Relaxed structures from a DFT study of these cases:
- MoCl5 adsorbed on a full inhibitor layer of butylphosphonic acid (bound by BuPO3H2 → PC4H10O3* + ½ H2; 5.7 per nm²) on bare Ru(0001)
- the reaction [C4H10O3P]H* + MoCl5 → [C4H10O3P]MoCl4* + HCl at a full inhibitor layer of butylphosphonic acid (bound by BuPO3H2 → PC4H10O3* + ½ H2; 5.7 per nm²) on bare Ru(0001)
- the reaction MoCl5 → MoCl4* + Cl* at a full inhibitor layer of butylphosphonic acid (bound by BuPO3H2 → PC4H10O3* + ½ H2; 5.7 per nm²) on bare Ru(0001)
- MoCl5 adsorbed on a full inhibitor layer of butylphosphonic acid (bound by BuPO3H2 → PC4H10O3* + ½ H2; 5.7 per nm²), less one molecule per cell, on bare Ru(0001)
- the reaction [C4H10O3P]* + MoCl5 → Cl* + [C4H10O3P]MoCl4* at a full inhibitor layer of butylphosphonic acid (bound by BuPO3H2 → PC4H10O3* + ½ H2; 5.7 per nm²), less one molecule per cell, on bare Ru(0001)
- the reaction MoCl5 → MoCl4* + Cl* at a full inhibitor layer of butylphosphonic acid (bound by BuPO3H2 → PC4H10O3* + ½ H2; 5.7 per nm²), less one molecule per cell, on bare Ru(0001)

They can include metastable forms and reference structures, such as a clean host or a free molecule. Learned potentials proposed many of the starting structures, and made any amorphous part.

A slab (C32Cl5H80MoO24P8Ru100, net moment 2.8 μB), relaxed in r2SCAN+rVV10 with the first 50 atoms held:
250
Lattice="13.485 0 0 -6.7425 11.6784 0 0 0 32.5" pbc="T T F"
Ru 0 1.557 6
Ru 2.697 1.557 6
Ru 5.394 1.557 6
Ru 8.091 1.557 6
Ru 10.788 1.557 6
Ru -1.349 3.893 6
Ru 1.348 3.893 6
Ru 4.045 3.893 6
Ru 6.742 3.893 6
Ru 9.439 3.893 6
Ru -2.697 6.229 6
Ru 0 6.229 6
Ru 2.697 6.229 6
Ru 5.394 6.229 6
Ru 8.091 6.229 6
Ru -4.046 8.564 6
Ru -1.349 8.564 6
Ru 1.348 8.564 6
Ru 4.045 8.564 6
Ru 6.742 8.564 6
Ru -5.394 10.9 6
Ru -2.697 10.9 6
Ru 0 10.9 6
Ru 2.697 10.9 6
Ru 5.394 10.9 6
Ru 1.348 0.779 8.126
Ru 4.045 0.779 8.126
Ru 6.742 0.779 8.126
Ru 9.439 0.779 8.126
Ru 12.136 0.779 8.126
Ru 0 3.114 8.126
Ru 2.697 3.114 8.126
Ru 5.394 3.114 8.126
Ru 8.091 3.114 8.126
Ru 10.788 3.114 8.126
Ru -1.349 5.45 8.126
Ru 1.348 5.45 8.126
Ru 4.045 5.45 8.126
Ru 6.742 5.45 8.126
Ru 9.439 5.45 8.126
Ru -2.697 7.786 8.126
Ru 0 7.786 8.126
Ru 2.697 7.786 8.126
Ru 5.394 7.786 8.126
Ru 8.091 7.786 8.126
Ru -4.046 10.121 8.126
Ru -1.349 10.121 8.126
Ru 1.348 10.121 8.126
Ru 4.045 10.121 8.126
Ru 6.742 10.121 8.126
Ru 0.004 1.557 10.247
Ru -1.352 3.885 10.245
Ru -2.705 6.229 10.245
Ru 8.091 6.231 10.245
Ru -4.039 8.562 10.234
Ru 4.035 8.568 10.249
Ru 6.745 8.574 10.232
Ru 2.704 1.561 10.265
Ru 5.402 1.553 10.26
Ru 8.089 1.561 10.271
Ru 10.781 1.555 10.251
Ru 1.35 3.893 10.259
Ru 4.047 3.888 10.267
Ru 6.751 3.896 10.284
Ru 9.418 3.887 10.265
Ru 0.007 6.226 10.254
Ru 2.705 6.224 10.269
Ru 5.392 6.222 10.251
Ru -1.342 8.565 10.252
Ru 1.352 8.559 10.271
Ru -5.394 10.905 10.251
Ru -2.683 10.9 10.254
Ru 0.013 10.894 10.272
Ru 2.698 10.896 10.269
Ru 5.386 10.898 10.254
Ru 5.43 7.794 12.25
Ru 1.363 0.781 12.303
Ru 4.061 0.77 12.297
Ru 6.743 0.762 12.302
Ru 9.432 0.77 12.298
Ru 12.122 0.804 12.268
Ru -0.024 3.108 12.283
Ru 2.678 3.119 12.312
Ru 5.393 3.102 12.295
Ru 8.077 3.107 12.347
Ru 10.759 3.132 12.278
Ru -1.365 5.447 12.256
Ru 4.08 5.424 12.315
Ru 9.446 5.434 12.291
Ru 1.343 5.458 12.298
Ru 6.765 5.483 12.3
Ru -2.712 7.785 12.271
Ru -0.013 7.759 12.285
Ru 2.728 7.777 12.306
Ru 8.073 7.792 12.26
Ru -4.044 10.12 12.257
Ru -1.319 10.113 12.302
Ru 1.377 10.084 12.316
Ru 4.06 10.108 12.313
Ru 6.746 10.135 12.283
Cl 6.761 7.44 14.218
O 12.046 0.814 14.303
O -0.053 3.194 14.326
Cl 10.525 4.621 14.291
O -0.286 7.58 14.342
O -3.981 10.166 14.333
O 9.338 0.617 14.355
O 2.5 3.174 14.394
O 1.24 5.365 14.373
O -2.704 8.036 14.44
O 4.243 10.129 14.408
O 1.509 0.613 14.488
O 6.796 0.599 14.533
O 4.031 0.732 14.45
O 5.221 3.006 14.459
O 4.229 5.36 14.493
O 3.091 7.606 14.457
O -1.153 10.013 14.49
O 6.688 10.408 14.486
H -3.372 8.79 14.58
H -6.098 11.181 14.563
H 4.58 2.26 14.664
H 3.521 6.71 14.652
H -0.253 11.342 14.743
P 1.213 3.885 14.846
P 5.294 11.1 14.912
P -3.919 11.598 14.93
O 8.019 2.684 14.964
P -1.258 8.561 14.956
P 8.178 1.173 15.14
O 1.593 9.492 15.183
P 5.149 4.405 15.254
O 6.564 4.908 15.32
H 1.141 6.539 15.577
P 2.331 8.308 15.685
Mo 8.465 4.426 16.106
O 1.481 7.131 16.306
H 12.34 1.741 16.486
C 1.144 3.95 16.631
H -0.464 5.402 16.6
Cl 9.047 6.683 16.558
H 4.281 9.24 16.617
H 3.622 3.332 16.665
C -1.377 8.364 16.731
C -3.883 11.243 16.684
H 1.61 11.181 16.696
C 5.328 11.299 16.696
C 8.35 0.59 16.813
C 4.508 3.941 16.849
H -3.162 10.421 16.751
H 1.986 4.565 16.945
H -1.037 7.34 16.911
H -2.449 8.354 16.95
H -4.849 10.779 16.925
H 0.293 0.902 17.027
H 1.303 2.941 17.021
C 3.544 8.534 16.974
H 4.285 11.264 17.023
H 9.374 0.891 17.051
C 12.691 0.951 17.149
Cl 10.237 3.307 17.144
H -0.949 3.811 17.072
H 4.065 7.577 17.066
H 5.849 10.444 17.141
C -0.148 4.534 17.189
H 5.273 3.282 17.271
H 0.368 9.479 17.366
H 4.205 1.056 17.485
H 3.394 5.688 17.481
H -1.152 10.308 17.617
C 3.229 0.615 17.72
H 2.504 1.435 17.719
H 6.98 2.04 17.685
C -0.667 9.328 17.671
C 4.217 5.063 17.842
C 7.415 1.07 17.929
H 5.093 5.71 17.939
H 6.584 0.37 18.05
H 2.469 9.914 18.248
Cl 7.437 4.433 18.264
C 2.973 8.945 18.332
O 7.363 9.292 18.396
H -4.097 7.367 18.463
C 12.334 1.283 18.6
H 2.207 8.225 18.643
H -1.075 2.363 18.744
C 0.006 4.936 18.653
H 0.717 5.77 18.71
H -1.863 6.044 18.721
H 11.276 1.045 18.763
H 8.977 1.952 19.079
H 2.983 3.821 19.08
H 7.127 6.311 19.1
H -0.133 7.863 19.131
C -0.726 8.784 19.096
H 4.795 9.784 19.105
H -2.742 10.835 19.089
C -3.481 11.643 19.101
C 8.194 1.207 19.239
H 0.471 4.109 19.206
C 3.854 4.476 19.201
C -1.313 5.312 19.317
O -4.196 7.849 19.317
H -1.754 8.487 19.327
H -4.444 11.156 19.265
H 8.705 0.259 19.449
H -1.965 4.443 19.419
H 4.611 8.083 19.407
C 4.062 9.026 19.395
H 6.523 11.186 19.434
H 4.677 3.833 19.53
P 7.795 8.376 19.472
C -0.292 0.576 19.636
H 0.725 0.977 19.62
O 6.882 7.089 19.651
H 2.778 6.21 19.936
H 0.778 10.115 19.921
H 4.511 1.463 20.047
C -0.229 9.761 20.146
C 3.571 0.938 20.225
H 6.829 2.554 20.237
H -0.882 10.634 20.205
H 2.788 1.694 20.323
C 3.57 5.529 20.26
H -1.154 5.743 20.308
C 7.35 1.615 20.436
H 4.462 6.123 20.466
H 12.8 0.72 20.645
H 6.607 0.858 20.688
C 3.517 9.329 20.782
H 3.045 10.314 20.823
H 2.769 8.591 21.084
C 7.77 9.116 21.107
H -0.208 9.302 21.137
H -4.956 9.904 21.099
H 3.654 0.422 21.185
H 3.248 5.069 21.196
H 6.807 9.632 21.169
H 7.977 1.769 21.316
H -2.905 8.875 21.438
H 4.313 9.315 21.53
H 9.335 6.719 21.557
H 7.114 7.465 22.314
C 7.938 8.182 22.311
C -4.22 7.427 22.387
C -2.997 8.335 22.383
H -2.081 7.757 22.514
H 7.828 8.792 23.215
H -3.046 9.071 23.191
H 9.258 6.83 23.304
